Relaxed crystal structures

NaNi2O4 (Pc), relaxed in r2SCAN:
{"group": "Pc", "cell": {"a": 5.685, "b": 4.839, "c": 12.36, "beta": 115.6}, "sites": [["Na", "2a", 0, 0.017, 0], ["Na", "2a", 0.5014, 0.3589, 0.4975], ["Ni", "2a", 0.2583, 0.0058, 0.7506], ["Ni", "2a", 0.5067, 0.5019, 0.7496], ["Ni", "2a", 0.7503, -0.0001, 0.2466], ["Ni", "2a", 0.9993, 0.4972, 0.2464], ["O", "2a", 0.0845, 0.1548, 0.3341], ["O", "2a", 0.1954, 0.3155, 0.1614], ["O", "2a", 0.327, 0.3455, 0.8317], ["O", "2a", 0.4215, 0.1677, 0.6615], ["O", "2a", 0.6137, 0.1803, 0.342], ["O", "2a", 0.6737, 0.3372, 0.163], ["O", "2a", 0.8189, 0.3161, 0.8378], ["O", "2a", 0.8904, 0.1746, 0.6545]]}
